Relaxed point defects in Li2TaNbO6 (R3)

Each is one defect in a periodic cell, named by the atoms that it adds and removes. Nearby atoms may have rearranged, and its site needn't be the most stable one. Unless it was free, the lattice is the bulk crystal's, which may come from another functional.

One interstitial S atom (Li16Nb8O48STa8, charge -1, atomic moments summing to 0.8 μB), loosely relaxed in r2SCAN:
81
Lattice="-5.1363 -8.8963 0 -10.2726 0 0 -5.1363 -2.9654 -9.2268" pbc="T T T"
Li -10.239 -2.979 -9.226
Li -5.129 -2.965 -9.179
O -15.55 -7.976 -9.083
Li -12.39 -7.544 -8.998
Ta -17.952 -10.373 -8.616
Ta -12.814 -10.394 -8.59
Ta -15.344 -5.967 -8.603
Ta -10.197 -5.878 -8.546
O -16.293 -10.529 -7.679
O -13.396 -8.846 -7.653
O -8.254 -8.787 -7.683
O -5.748 -4.347 -7.68
O -8.679 -2.821 -7.65
O -11.166 -10.558 -7.646
O -11.176 -7.244 -7.612
O -13.708 -6.117 -7.604
O -8.588 -6.06 -7.594
O -10.921 -4.371 -7.648
O -13.784 -2.783 -7.633
Li -15.375 -8.787 -7.257
O -16.36 -6.941 -7.249
Li -12.823 -4.428 -7.006
Li -10.2 -8.886 -6.95
Li -7.633 -4.45 -6.934
Nb -5.144 -2.997 -6.29
Nb -10.256 -2.918 -6.254
Nb -12.807 -7.399 -6.222
Nb -7.665 -7.405 -6.223
O -9.584 -10.324 -5.353
O -14.717 -10.297 -5.325
O -16.986 -8.764 -5.271
O -11.832 -8.778 -5.323
O -14.472 -7.6 -5.309
O -9.394 -7.62 -5.346
O -12.131 -5.869 -5.312
O -14.391 -4.328 -5.345
O -9.297 -4.255 -5.305
O -6.785 -3.191 -5.344
O -11.929 -3.146 -5.319
O -7.1 -5.83 -5.214
Li -5.159 -5.929 -4.673
Li -17.969 -10.377 -4.626
Li -10.231 -5.956 -4.626
Li -7.664 -1.509 -4.615
Ta -15.38 -8.87 -3.967
Ta -10.229 -8.926 -3.993
Ta -12.857 -4.441 -3.982
Ta -7.721 -4.469 -3.923
O -8.754 -5.876 -3.165
O -8.354 -2.781 -3.179
O -10.942 -7.425 -3.055
O -13.867 -5.792 -3.08
O -8.584 -9.104 -3.033
O -13.743 -9.033 -3.008
O -5.801 -7.361 -3.047
O -11.23 -4.673 -3.022
O -6.085 -4.609 -2.969
O -3.222 -2.929 -3.023
O -11.232 -1.345 -3.049
O -6.095 -1.342 -3.043
Li -10.305 -2.976 -2.684
Li -12.829 -7.393 -2.429
Li -7.711 -7.408 -2.397
Li -5.145 -2.948 -2.318
Nb -10.336 -6.034 -1.653
Nb -5.087 -5.939 -1.64
Nb -7.684 -1.455 -1.63
Nb -2.508 -1.478 -1.643
S -8.936 -4.225 -1.127
O -12.156 -6.276 -0.93
O -9.23 -7.338 -0.759
O -12.107 -8.859 -0.691
O -6.989 -8.859 -0.705
O -14.466 -7.313 -0.673
O -6.748 -6.192 -0.719
O -4.448 -4.401 -0.688
O -11.786 -2.832 -0.708
O -6.602 -2.762 -0.708
O -4.165 -1.675 -0.698
O -9.302 -1.538 -0.632
Li -12.762 -4.532 -0.12

One interstitial S atom (Li16Nb8O48STa8, charge +1, atomic moments summing to 0.8 μB), loosely relaxed in r2SCAN:
81
Lattice="-5.1363 -8.8963 0 -10.2726 0 0 -5.1363 -2.9654 -9.2268" pbc="T T T"
Li -15.361 -11.844 -9.219
Li -17.945 -7.411 -9.166
Li -5.118 -2.978 -9.085
Ta -10.276 -5.898 -8.587
Ta -17.976 -10.379 -8.512
Ta -12.809 -10.329 -8.524
Ta -15.415 -5.947 -8.519
O -11.272 -7.269 -7.671
O -10.925 -4.406 -7.657
O -16.328 -10.558 -7.569
O -11.185 -10.556 -7.571
O -8.389 -8.875 -7.594
O -13.536 -8.838 -7.613
O -16.405 -7.294 -7.619
O -8.634 -6.2 -7.633
O -13.76 -6.102 -7.6
O -5.799 -4.403 -7.601
O -13.818 -2.815 -7.571
O -8.671 -2.807 -7.623
Li -7.717 -4.493 -7.067
Li -15.416 -8.88 -6.953
Li -12.811 -4.435 -6.978
Li -10.28 -8.884 -6.924
Nb -10.23 -2.994 -6.269
Nb -12.836 -7.448 -6.246
Nb -7.716 -7.427 -6.223
Nb -5.166 -2.976 -6.188
O -11.904 -3.311 -5.426
O -14.727 -10.371 -5.256
O -9.626 -10.322 -5.276
O -16.972 -8.812 -5.299
O -11.822 -8.753 -5.305
O -14.51 -7.636 -5.325
O -9.359 -7.628 -5.278
O -12.144 -5.926 -5.278
O -7.04 -5.889 -5.34
O -9.279 -4.378 -5.328
O -6.808 -3.167 -5.257
O -14.422 -4.311 -5.248
Li -17.971 -10.469 -5.076
Li -10.267 -5.998 -4.578
Li -15.416 -5.943 -4.64
Li -7.665 -1.485 -4.555
Ta -15.398 -8.957 -3.977
Ta -12.798 -4.566 -3.994
Ta -7.784 -4.515 -3.979
Ta -10.255 -8.894 -3.897
O -2.845 -2.586 -3.428
O -13.852 -6.023 -3.079
O -6.133 -4.818 -3.059
O -13.734 -9.072 -3
O -10.934 -7.354 -2.998
O -5.887 -7.447 -3.011
O -8.765 -5.813 -3.014
O -11.223 -4.635 -2.963
O -8.268 -2.965 -2.964
O -6.184 -1.278 -3.009
O -8.655 -9.034 -2.877
O -11.095 -1.296 -2.852
Li -6.08 -3.058 -2.495
Li -12.779 -7.443 -2.368
S -3.916 -3.417 -2.399
Li -7.767 -7.36 -2.303
Li -10.245 -3.005 -2.274
Nb -5.136 -6.149 -1.736
Nb -10.287 -5.939 -1.574
Nb -7.774 -1.372 -1.578
Nb -2.473 -1.347 -1.569
O -4.413 -4.4 -0.832
O -12.14 -8.808 -0.656
O -9.25 -7.26 -0.664
O -11.957 -6.127 -0.662
O -6.773 -6.124 -0.674
O -9.607 -4.376 -0.685
O -11.829 -2.807 -0.675
O -6.678 -2.775 -0.724
O -6.945 -8.775 -0.635
O -14.416 -7.338 -0.644
O -9.379 -1.656 -0.642
O -4.089 -1.587 -0.496
Li -7.664 -4.417 -0.035

One interstitial S atom (Li16Nb8O48STa8, charge +3, atomic moments summing to 0.8 μB), loosely relaxed in r2SCAN:
81
Lattice="-5.1363 -8.8963 0 -10.2726 0 0 -5.1363 -2.9654 -9.2268" pbc="T T T"
Li -15.462 -11.815 -9.171
Li -7.698 -7.395 -9.194
Li -15.362 -2.966 -9.128
Ta -17.994 -10.368 -8.651
Ta -12.82 -10.329 -8.493
Ta -15.398 -5.924 -8.501
Ta -10.311 -5.95 -8.5
O -16.399 -10.617 -7.572
O -13.588 -8.843 -7.568
O -11.254 -7.357 -7.611
O -16.407 -7.253 -7.605
O -13.731 -6.115 -7.609
O -8.639 -6.145 -7.591
O -10.944 -4.441 -7.571
O -5.775 -4.383 -7.578
O -8.693 -2.826 -7.618
O -13.833 -2.742 -7.551
O -11.218 -10.531 -7.526
O -8.321 -8.909 -7.537
Li -15.516 -8.93 -7.066
Li -12.862 -4.408 -7.055
Li -10.207 -8.933 -6.891
Li -7.677 -4.459 -6.896
Nb -12.785 -7.499 -6.329
Nb -7.717 -7.364 -6.213
Nb -10.183 -2.97 -6.243
Nb -5.154 -2.978 -6.171
Li -18.02 -10.327 -6.095
O -14.753 -10.302 -5.3
O -11.88 -8.761 -5.257
O -16.914 -8.737 -5.319
O -9.348 -7.659 -5.25
O -14.468 -7.474 -5.255
O -12.058 -5.943 -5.334
O -7.039 -5.854 -5.274
O -9.248 -4.327 -5.28
O -11.908 -3.227 -5.297
O -6.815 -3.173 -5.259
O -9.616 -10.316 -5.245
O -14.366 -4.294 -5.242
Li -10.163 -5.977 -4.57
Li -5.18 -5.816 -4.58
Li -7.701 -1.519 -4.537
Ta -15.282 -8.702 -4.07
Ta -12.734 -4.732 -4.056
Ta -10.316 -8.876 -3.864
Ta -7.725 -4.448 -3.9
S -12.603 -1.713 -3.852
O -3.034 -2.889 -3.078
O -11.239 -1.5 -3.093
O -13.783 -9.104 -2.998
O -5.829 -7.412 -2.965
O -11.004 -7.336 -2.997
O -13.833 -5.81 -2.987
O -8.718 -5.79 -2.981
O -6.052 -4.668 -2.987
O -11.178 -4.641 -2.996
O -8.378 -2.928 -2.968
O -6.154 -1.363 -2.993
O -8.787 -8.954 -2.721
Li -12.857 -7.448 -2.316
Li -7.71 -7.342 -2.313
Li -5.264 -2.992 -2.278
Li -10.229 -3.07 -2.239
Nb -10.269 -5.937 -1.59
Nb -5.16 -5.905 -1.589
Nb -7.734 -1.498 -1.6
Nb -2.634 -1.364 -1.351
O -12.185 -8.832 -0.701
O -14.44 -7.281 -0.677
O -11.965 -6.101 -0.68
O -9.647 -4.364 -0.678
O -4.47 -4.358 -0.703
O -6.702 -2.828 -0.658
O -9.394 -1.674 -0.672
O -6.962 -8.782 -0.581
O -9.281 -7.245 -0.616
O -6.823 -6.111 -0.643
O -11.883 -2.777 -0.626
O -4.294 -1.646 -0.581
Li -7.754 -4.415 -0.092

One interstitial S atom (Li16Nb8O48STa8, charge +5, atomic moments summing to 0.9 μB), loosely relaxed in r2SCAN:
81
Lattice="-5.1363 -8.8963 0 -10.2726 0 0 -5.1363 -2.9654 -9.2268" pbc="T T T"
Li -12.768 -7.411 -9.215
Li -7.745 -7.351 -9.216
Li -10.302 -3.034 -9.212
Ta -17.888 -10.302 -8.628
Ta -12.944 -10.342 -8.62
Ta -15.389 -6.037 -8.623
Ta -10.275 -5.931 -8.481
O -16.287 -10.572 -7.627
O -11.152 -10.411 -7.639
O -8.375 -8.948 -7.567
O -13.51 -8.816 -7.633
O -16.422 -7.302 -7.631
O -11.319 -7.218 -7.567
O -8.636 -6.2 -7.566
O -13.833 -6.068 -7.562
O -5.95 -4.452 -7.638
O -10.859 -4.375 -7.574
O -13.707 -2.929 -7.639
O -8.61 -2.781 -7.57
Li -10.26 -8.722 -7.01
Li -12.69 -4.546 -7.008
Li -7.864 -4.529 -7.016
Li -15.404 -8.896 -6.934
Nb -5.128 -2.963 -6.915
Nb -12.9 -7.455 -6.224
Nb -7.63 -7.44 -6.23
Nb -10.287 -2.887 -6.227
O -14.711 -10.291 -5.293
O -16.973 -8.804 -5.284
O -11.853 -8.728 -5.252
O -9.381 -7.737 -5.32
O -14.551 -7.599 -5.297
O -7.06 -5.893 -5.264
O -12.266 -5.802 -5.319
O -9.169 -4.262 -5.315
O -11.917 -3.168 -5.271
O -4.375 -4.098 -5.093
O -6.499 -3.07 -5.091
O -4.549 -1.747 -5.091
Li -10.272 -5.938 -4.97
Li -12.867 -10.322 -4.556
Li -5.173 -5.988 -4.554
Li -12.787 -1.494 -4.556
S -5.145 -2.98 -4.253
Ta -15.415 -8.896 -3.944
Ta -10.281 -8.754 -3.902
Ta -12.712 -4.512 -3.9
Ta -7.831 -4.528 -3.908
O -6.002 -4.534 -3.074
O -3.333 -2.933 -3.067
O -6.072 -1.42 -3.06
O -13.782 -9.129 -2.966
O -8.659 -9.088 -2.986
O -5.754 -7.36 -2.979
O -11.003 -7.336 -2.951
O -8.69 -5.87 -2.959
O -13.808 -5.759 -2.994
O -11.117 -4.597 -2.958
O -8.348 -2.959 -2.99
O -11.288 -1.307 -2.973
Li -12.912 -7.455 -2.379
Li -7.634 -7.457 -2.372
Li -10.268 -2.888 -2.368
Li -5.132 -2.96 -1.909
Nb -10.269 -5.93 -1.61
Nb -5.104 -5.915 -1.59
Nb -7.702 -1.515 -1.596
Nb -2.592 -1.458 -1.589
Li -15.399 -8.9 -0.982
O -12.174 -8.84 -0.714
O -7.046 -8.816 -0.689
O -14.388 -7.27 -0.677
O -9.316 -7.298 -0.651
O -11.935 -6.072 -0.658
O -6.801 -6.119 -0.723
O -9.561 -4.417 -0.655
O -4.487 -4.372 -0.656
O -11.845 -2.832 -0.71
O -9.377 -1.707 -0.687
O -4.234 -1.702 -0.652
O -6.681 -2.819 -0.646

One interstitial S atom (Li16Nb8O48STa8, charge +6), loosely relaxed in HSE06:
81
Lattice="-5.1363 -8.8963 0 -10.2726 0 0 -5.1363 -2.9654 -9.2268" pbc="T T T"
Ta -17.875 -10.323 -8.612
Ta -12.935 -10.318 -8.604
Ta -15.415 -6.044 -8.608
Ta -10.274 -5.933 -8.428
O -16.283 -10.586 -7.617
O -11.163 -10.439 -7.631
O -8.315 -8.948 -7.57
O -13.504 -8.806 -7.62
O -16.43 -7.304 -7.618
O -13.861 -6.12 -7.568
O -5.927 -4.451 -7.632
O -13.728 -2.91 -7.635
O -8.645 -2.731 -7.578
O -11.31 -7.216 -7.519
O -8.641 -6.196 -7.519
O -10.857 -4.386 -7.528
Li -10.21 -8.746 -7.106
Li -12.733 -4.576 -7.108
Li -7.87 -4.472 -7.116
Li -15.406 -8.9 -6.912
Nb -5.132 -2.968 -6.843
Nb -12.899 -7.5 -6.222
Nb -7.592 -7.414 -6.226
Nb -10.325 -2.869 -6.222
O -14.758 -10.303 -5.271
O -16.955 -8.758 -5.265
O -9.351 -7.768 -5.318
O -14.517 -7.639 -5.269
O -12.313 -5.807 -5.319
O -9.145 -4.218 -5.317
O -11.866 -8.736 -5.209
O -7.038 -5.902 -5.219
O -11.921 -3.15 -5.228
O -4.411 -4.087 -5.102
O -6.474 -3.034 -5.097
O -4.535 -1.772 -5.101
Li -10.27 -5.932 -4.891
Li -17.926 -10.35 -4.628
Li -12.897 -10.347 -4.625
Li -15.403 -5.997 -4.62
S -5.141 -2.965 -4.112
Ta -10.218 -8.801 -3.979
Ta -12.788 -4.542 -3.978
Ta -7.813 -4.448 -3.98
Ta -15.415 -8.898 -3.906
O -5.855 -4.165 -3.193
O -3.74 -2.988 -3.198
O -5.814 -1.744 -3.191
O -13.762 -9.164 -2.964
O -8.645 -9.108 -2.972
O -10.92 -7.403 -2.97
O -5.735 -7.334 -2.972
O -13.846 -5.757 -2.991
O -8.677 -5.758 -2.978
O -11.226 -4.632 -2.972
O -8.332 -2.932 -2.98
O -11.334 -1.311 -2.976
Li -12.836 -7.491 -2.417
Li -7.643 -7.37 -2.405
Li -10.34 -2.935 -2.403
Li -5.131 -2.968 -1.764
Nb -5.046 -5.951 -1.554
Nb -10.271 -5.931 -1.641
Nb -7.766 -1.55 -1.556
Nb -2.589 -1.388 -1.554
Li -15.4 -8.898 -0.792
O -6.773 -6.114 -0.751
O -12.182 -8.872 -0.743
O -9.277 -7.251 -0.678
O -11.918 -6.13 -0.684
O -9.621 -4.407 -0.681
O -11.859 -2.805 -0.735
O -7.043 -8.826 -0.645
O -14.397 -7.27 -0.64
O -4.506 -4.401 -0.605
O -6.69 -2.79 -0.598
O -9.368 -1.695 -0.641
O -4.199 -1.715 -0.604
Li -7.652 -4.444 -0.024
Li -2.599 -4.401 -0.023
Li -5.156 -0.055 -0.016

One interstitial S atom (Li16Nb8O48STa8, charge +5, atomic moments summing to 0.9 μB), relaxed in HSE06:
81
Lattice="-5.1363 -8.8963 0 -10.2726 0 0 -5.1363 -2.9654 -9.2268" pbc="T T T"
Li -10.307 -3.038 -9.225
Ta -17.89 -10.301 -8.628
Ta -12.944 -10.342 -8.62
Ta -15.387 -6.035 -8.623
Ta -10.275 -5.93 -8.486
O -16.301 -10.588 -7.619
O -11.152 -10.423 -7.636
O -8.359 -8.951 -7.565
O -13.488 -8.819 -7.625
O -16.43 -7.28 -7.623
O -11.328 -7.197 -7.566
O -8.653 -6.214 -7.56
O -13.846 -6.081 -7.558
O -10.839 -4.38 -7.573
O -5.938 -4.446 -7.635
O -13.718 -2.921 -7.635
O -8.618 -2.765 -7.568
Li -10.256 -8.708 -7.029
Li -12.681 -4.552 -7.025
Li -7.873 -4.53 -7.034
Li -15.402 -8.894 -6.949
Nb -5.13 -2.962 -6.92
Nb -12.896 -7.451 -6.224
Nb -7.635 -7.439 -6.23
Nb -10.285 -2.892 -6.228
O -14.734 -10.305 -5.288
O -16.972 -8.779 -5.282
O -11.848 -8.705 -5.254
O -9.369 -7.754 -5.314
O -14.529 -7.616 -5.293
O -7.081 -5.902 -5.264
O -12.285 -5.808 -5.311
O -9.16 -4.244 -5.31
O -11.899 -3.186 -5.27
O -4.378 -4.086 -5.081
O -6.486 -3.074 -5.077
O -4.563 -1.758 -5.079
Li -10.271 -5.937 -4.993
Li -12.874 -10.31 -4.559
Li -5.177 -6 -4.558
Li -12.774 -1.493 -4.56
S -5.143 -2.98 -4.266
Ta -15.415 -8.897 -3.949
Ta -10.286 -8.757 -3.895
Ta -12.711 -4.508 -3.892
Ta -7.826 -4.529 -3.9
O -6.005 -4.545 -3.073
O -3.321 -2.931 -3.068
O -6.081 -1.413 -3.062
O -13.798 -9.138 -2.955
O -8.674 -9.099 -2.98
O -5.738 -7.369 -2.972
O -13.813 -5.741 -2.991
O -8.332 -2.965 -2.986
O -11.292 -1.289 -2.965
O -10.987 -7.339 -2.94
O -8.695 -5.852 -2.946
O -11.13 -4.606 -2.943
Li -12.913 -7.452 -2.395
Li -7.631 -7.458 -2.387
Li -10.265 -2.881 -2.381
Li -5.13 -2.959 -1.924
Nb -10.267 -5.929 -1.605
Nb -5.104 -5.916 -1.592
Nb -7.7 -1.513 -1.597
Nb -2.591 -1.459 -1.59
Li -15.398 -8.9 -1.007
O -12.195 -8.849 -0.71
O -7.064 -8.827 -0.687
O -14.387 -7.251 -0.679
O -11.921 -6.084 -0.654
O -6.784 -6.136 -0.721
O -4.503 -4.385 -0.651
O -11.84 -2.809 -0.706
O -9.36 -1.718 -0.685
O -9.314 -7.28 -0.645
O -9.579 -4.427 -0.647
O -6.682 -2.8 -0.644
O -4.218 -1.714 -0.649
Li -7.625 -4.449 0
Li -2.607 -4.378 0

One interstitial S atom (Li16Nb8O48STa8, charge +4), relaxed in HSE06:
81
Lattice="-5.1363 -8.8963 0 -10.2726 0 0 -5.1363 -2.9654 -9.2268" pbc="T T T"
Li -15.459 -11.81 -9.157
Li -17.991 -7.494 -9.158
Li -15.335 -2.947 -9.154
Ta -17.976 -10.381 -8.656
Ta -12.838 -10.327 -8.484
Ta -15.369 -5.953 -8.48
Ta -10.316 -5.954 -8.486
O -16.404 -10.628 -7.559
O -11.232 -10.562 -7.551
O -8.272 -8.894 -7.565
O -13.571 -8.825 -7.561
O -11.253 -7.342 -7.563
O -16.373 -7.238 -7.561
O -13.7 -6.075 -7.558
O -8.641 -6.144 -7.585
O -10.918 -4.446 -7.559
O -5.769 -4.409 -7.591
O -8.709 -2.793 -7.592
O -13.842 -2.725 -7.563
Li -10.172 -8.97 -7.043
Li -15.522 -8.942 -7.046
Li -12.821 -4.326 -7.04
Li -7.705 -4.442 -6.856
Nb -12.837 -7.414 -6.363
Nb -7.719 -7.353 -6.209
Nb -10.215 -2.975 -6.212
Nb -5.173 -3.006 -6.205
Li -17.991 -10.36 -6.098
O -9.68 -10.31 -5.307
O -16.925 -8.691 -5.296
O -7.054 -5.857 -5.265
O -9.251 -4.302 -5.264
O -11.912 -3.242 -5.306
O -6.807 -3.185 -5.268
O -14.822 -10.321 -5.238
O -11.962 -8.776 -5.241
O -9.334 -7.682 -5.25
O -14.461 -7.492 -5.249
O -12.094 -5.973 -5.246
O -14.371 -4.252 -5.239
Li -10.142 -5.976 -4.562
Li -5.164 -5.8 -4.558
Li -7.801 -1.574 -4.56
Ta -15.297 -8.695 -4.053
Ta -12.721 -4.643 -4.052
Ta -10.498 -8.904 -4.047
Ta -7.706 -4.447 -3.9
S -2.561 -1.488 -3.844
O -8.508 -9.301 -3.059
O -3.1 -2.73 -3.063
O -11.494 -1.331 -3.055
O -13.815 -9.122 -2.975
O -10.864 -7.407 -2.981
O -5.795 -7.371 -2.962
O -8.703 -5.776 -2.972
O -13.834 -5.717 -2.978
O -6.063 -4.65 -2.963
O -11.192 -4.644 -2.959
O -8.354 -2.921 -2.972
O -6.13 -1.34 -2.967
Li -12.832 -7.412 -2.337
Li -7.659 -7.326 -2.31
Li -10.22 -3.043 -2.31
Li -5.235 -2.974 -2.307
Nb -10.229 -5.941 -1.585
Nb -5.14 -5.889 -1.59
Nb -7.739 -1.509 -1.589
Nb -2.566 -1.485 -1.19
O -12.203 -8.859 -0.69
O -9.231 -7.283 -0.672
O -14.414 -7.243 -0.681
O -11.908 -6.146 -0.695
O -4.486 -4.349 -0.679
O -9.401 -1.717 -0.682
O -6.97 -8.832 -0.57
O -6.786 -6.141 -0.636
O -9.62 -4.405 -0.628
O -11.864 -2.9 -0.577
O -6.706 -2.807 -0.629
O -4.278 -1.624 -0.579
Li -7.702 -4.449 -0.177

One interstitial S atom (Li16Nb8O48STa8, charge +3, atomic moments summing to 0.9 μB), loosely relaxed in HSE06:
81
Lattice="-5.1363 -8.8963 0 -10.2726 0 0 -5.1363 -2.9654 -9.2268" pbc="T T T"
Li -15.458 -11.846 -9.19
Li -17.972 -7.48 -9.172
Li -15.34 -2.946 -9.168
Ta -17.974 -10.381 -8.649
Ta -12.819 -10.351 -8.509
Ta -15.429 -5.967 -8.509
Ta -10.295 -5.931 -8.502
O -16.398 -10.627 -7.559
O -8.274 -8.899 -7.562
O -13.557 -8.839 -7.578
O -11.255 -7.336 -7.58
O -13.708 -6.084 -7.57
O -8.632 -6.148 -7.591
O -10.925 -4.444 -7.557
O -5.765 -4.415 -7.585
O -8.703 -2.809 -7.615
O -13.837 -2.731 -7.562
O -11.225 -10.559 -7.548
O -16.357 -7.268 -7.528
Li -15.495 -8.951 -7.031
Li -10.182 -8.955 -7.035
Li -12.831 -4.347 -7.045
Li -7.7 -4.45 -6.886
Nb -12.845 -7.396 -6.403
Nb -7.715 -7.358 -6.205
Nb -10.212 -2.978 -6.218
Nb -5.175 -3.002 -6.206
Li -17.983 -10.377 -6.064
O -9.691 -10.304 -5.324
O -11.956 -8.765 -5.258
O -16.933 -8.698 -5.292
O -9.347 -7.665 -5.273
O -14.463 -7.516 -5.257
O -12.112 -5.956 -5.25
O -7.051 -5.857 -5.265
O -9.247 -4.307 -5.271
O -11.902 -3.242 -5.313
O -6.813 -3.184 -5.272
O -14.812 -10.324 -5.249
O -14.375 -4.243 -5.232
Li -10.155 -5.974 -4.571
Li -5.154 -5.813 -4.567
Li -7.792 -1.557 -4.565
Ta -10.504 -8.898 -4.057
Ta -15.303 -8.699 -4.05
Ta -12.718 -4.628 -4.048
Ta -7.704 -4.445 -3.898
S -2.576 -1.463 -3.786
O -8.553 -9.243 -3.098
O -13.821 -9.122 -2.973
O -10.877 -7.399 -2.99
O -5.789 -7.349 -2.981
O -8.694 -5.787 -2.98
O -13.829 -5.71 -2.978
O -11.18 -4.649 -2.963
O -6.059 -4.629 -2.963
O -8.373 -2.926 -2.975
O -3.095 -2.725 -3.031
O -11.486 -1.298 -3.042
O -6.15 -1.339 -2.987
Li -12.834 -7.414 -2.342
Li -7.649 -7.349 -2.304
Li -10.256 -3.035 -2.275
Li -5.213 -2.94 -2.278
Nb -10.218 -5.948 -1.587
Nb -5.14 -5.886 -1.591
Nb -7.742 -1.519 -1.586
Nb -2.571 -1.461 -1.118
O -12.207 -8.863 -0.689
O -9.234 -7.304 -0.684
O -14.408 -7.241 -0.683
O -11.899 -6.155 -0.692
O -4.478 -4.372 -0.665
O -9.396 -1.71 -0.678
O -6.915 -8.749 -0.611
O -6.789 -6.117 -0.646
O -9.589 -4.432 -0.628
O -11.8 -2.974 -0.564
O -6.732 -2.825 -0.632
O -4.373 -1.682 -0.635
Li -7.699 -4.45 -0.148

One interstitial S atom (Li16Nb8O48STa8, charge +2), loosely relaxed in HSE06:
81
Lattice="-5.1363 -8.8963 0 -10.2726 0 0 -5.1363 -2.9654 -9.2268" pbc="T T T"
Li -15.482 -11.824 -9.169
Li -7.694 -7.375 -9.22
Li -15.367 -2.963 -9.152
Ta -18.003 -10.365 -8.614
Ta -12.835 -10.336 -8.487
Ta -15.408 -5.905 -8.504
Ta -10.318 -5.949 -8.501
O -8.704 -2.838 -7.663
O -16.403 -10.618 -7.583
O -13.561 -8.807 -7.614
O -11.262 -7.349 -7.611
O -16.423 -7.231 -7.61
O -8.659 -6.159 -7.588
O -13.752 -6.106 -7.611
O -10.922 -4.442 -7.575
O -5.777 -4.377 -7.58
O -11.242 -10.536 -7.516
O -8.325 -8.915 -7.518
O -13.853 -2.737 -7.55
Li -15.488 -8.92 -7.076
Li -12.848 -4.4 -7.039
Li -10.226 -8.933 -6.874
Li -7.688 -4.452 -6.892
Nb -12.785 -7.48 -6.325
Nb -7.706 -7.38 -6.21
Nb -10.215 -2.958 -6.229
Nb -5.155 -2.963 -6.167
Li -18.002 -10.349 -5.906
O -14.673 -10.272 -5.435
O -12.085 -5.924 -5.356
O -16.898 -8.719 -5.328
O -11.887 -8.733 -5.275
O -14.457 -7.494 -5.28
O -7.061 -5.873 -5.273
O -14.378 -4.278 -5.256
O -9.247 -4.293 -5.281
O -11.904 -3.227 -5.347
O -6.8 -3.196 -5.258
O -9.66 -10.321 -5.233
O -9.323 -7.673 -5.229
Li -10.179 -5.968 -4.584
Li -5.17 -5.836 -4.597
Li -7.669 -1.52 -4.567
Ta -15.244 -8.752 -4.085
Ta -12.739 -4.684 -4.069
Ta -7.728 -4.456 -3.901
Ta -10.324 -8.864 -3.843
S -12.498 -1.626 -3.541
O -10.961 -1.652 -3.277
O -13.753 -9.115 -3.016
O -5.787 -7.462 -2.984
O -11.04 -7.317 -3.009
O -13.838 -5.772 -3.01
O -8.722 -5.787 -2.978
O -11.177 -4.662 -3.021
O -6.06 -4.689 -2.991
O -8.346 -2.95 -2.957
O -2.988 -2.935 -3.041
O -6.18 -1.36 -3.001
O -8.913 -8.925 -2.638
Li -12.879 -7.431 -2.328
Li -7.703 -7.354 -2.314
Li -5.222 -2.981 -2.296
Li -10.191 -3.101 -2.236
Nb -10.296 -5.943 -1.6
Nb -5.16 -5.912 -1.598
Nb -7.72 -1.505 -1.591
Nb -2.696 -1.331 -1.276
O -12.215 -8.85 -0.678
O -14.429 -7.262 -0.682
O -11.963 -6.111 -0.668
O -6.804 -6.126 -0.665
O -9.695 -4.371 -0.686
O -4.49 -4.388 -0.697
O -9.38 -1.683 -0.677
O -6.97 -8.732 -0.609
O -9.298 -7.204 -0.607
O -6.748 -2.841 -0.638
O -11.888 -2.728 -0.617
O -4.406 -1.691 -0.636
Li -7.782 -4.442 -0.081

One interstitial S atom (Li16Nb8O48STa8, charge +1, atomic moments summing to 0.8 μB), loosely relaxed in HSE06:
81
Lattice="-5.1363 -8.8963 0 -10.2726 0 0 -5.1363 -2.9654 -9.2268" pbc="T T T"
Li -17.941 -7.41 -9.178
Li -5.112 -2.977 -9.094
Ta -10.276 -5.903 -8.584
Ta -17.976 -10.379 -8.51
Ta -12.812 -10.33 -8.519
Ta -15.412 -5.943 -8.518
O -11.278 -7.25 -7.668
O -16.339 -10.573 -7.565
O -11.198 -10.568 -7.562
O -8.371 -8.875 -7.593
O -13.514 -8.837 -7.61
O -16.41 -7.276 -7.617
O -8.646 -6.211 -7.628
O -13.77 -6.114 -7.594
O -10.905 -4.413 -7.649
O -5.781 -4.404 -7.597
O -13.826 -2.8 -7.566
O -8.683 -2.789 -7.614
Li -7.716 -4.491 -7.08
Li -15.415 -8.879 -6.968
Li -12.809 -4.431 -6.989
Li -10.279 -8.881 -6.939
Nb -10.242 -2.993 -6.266
Nb -12.839 -7.451 -6.248
Nb -7.714 -7.427 -6.229
Nb -5.164 -2.974 -6.189
O -11.893 -3.318 -5.411
O -14.752 -10.382 -5.251
O -9.641 -10.332 -5.269
O -16.971 -8.79 -5.296
O -11.819 -8.728 -5.304
O -14.492 -7.652 -5.324
O -9.342 -7.644 -5.276
O -12.166 -5.932 -5.277
O -7.059 -5.9 -5.334
O -9.278 -4.355 -5.323
O -6.79 -3.184 -5.256
O -14.416 -4.29 -5.246
Li -17.972 -10.468 -5.054
Li -15.414 -5.943 -4.65
Li -10.269 -6 -4.59
Li -7.663 -1.485 -4.57
Ta -15.402 -8.959 -3.974
Ta -12.803 -4.577 -3.99
Ta -7.783 -4.515 -3.975
Ta -10.25 -8.893 -3.895
O -2.842 -2.608 -3.391
O -13.854 -6.02 -3.077
O -13.746 -9.088 -2.996
O -10.917 -7.361 -2.994
O -5.863 -7.446 -3.001
O -8.776 -5.798 -3.012
O -6.142 -4.827 -3.049
O -11.244 -4.653 -2.951
O -8.251 -2.969 -2.964
O -6.19 -1.259 -3.01
O -8.66 -9.05 -2.871
O -11.113 -1.275 -2.85
Li -6.084 -3.051 -2.52
Li -12.775 -7.445 -2.387
S -3.919 -3.418 -2.413
Li -7.767 -7.357 -2.323
Li -10.255 -3 -2.292
Nb -5.133 -6.143 -1.733
Nb -10.286 -5.938 -1.577
Nb -7.769 -1.374 -1.585
Nb -2.478 -1.346 -1.557
O -4.418 -4.391 -0.854
O -12.162 -8.819 -0.652
O -9.247 -7.241 -0.661
O -11.938 -6.146 -0.659
O -6.756 -6.142 -0.671
O -9.628 -4.383 -0.685
O -11.825 -2.783 -0.672
O -6.668 -2.756 -0.726
O -6.959 -8.784 -0.629
O -14.415 -7.315 -0.644
O -9.357 -1.671 -0.642
O -4.076 -1.597 -0.497
Li -10.225 -8.88 0
Li -7.661 -4.414 -0.049
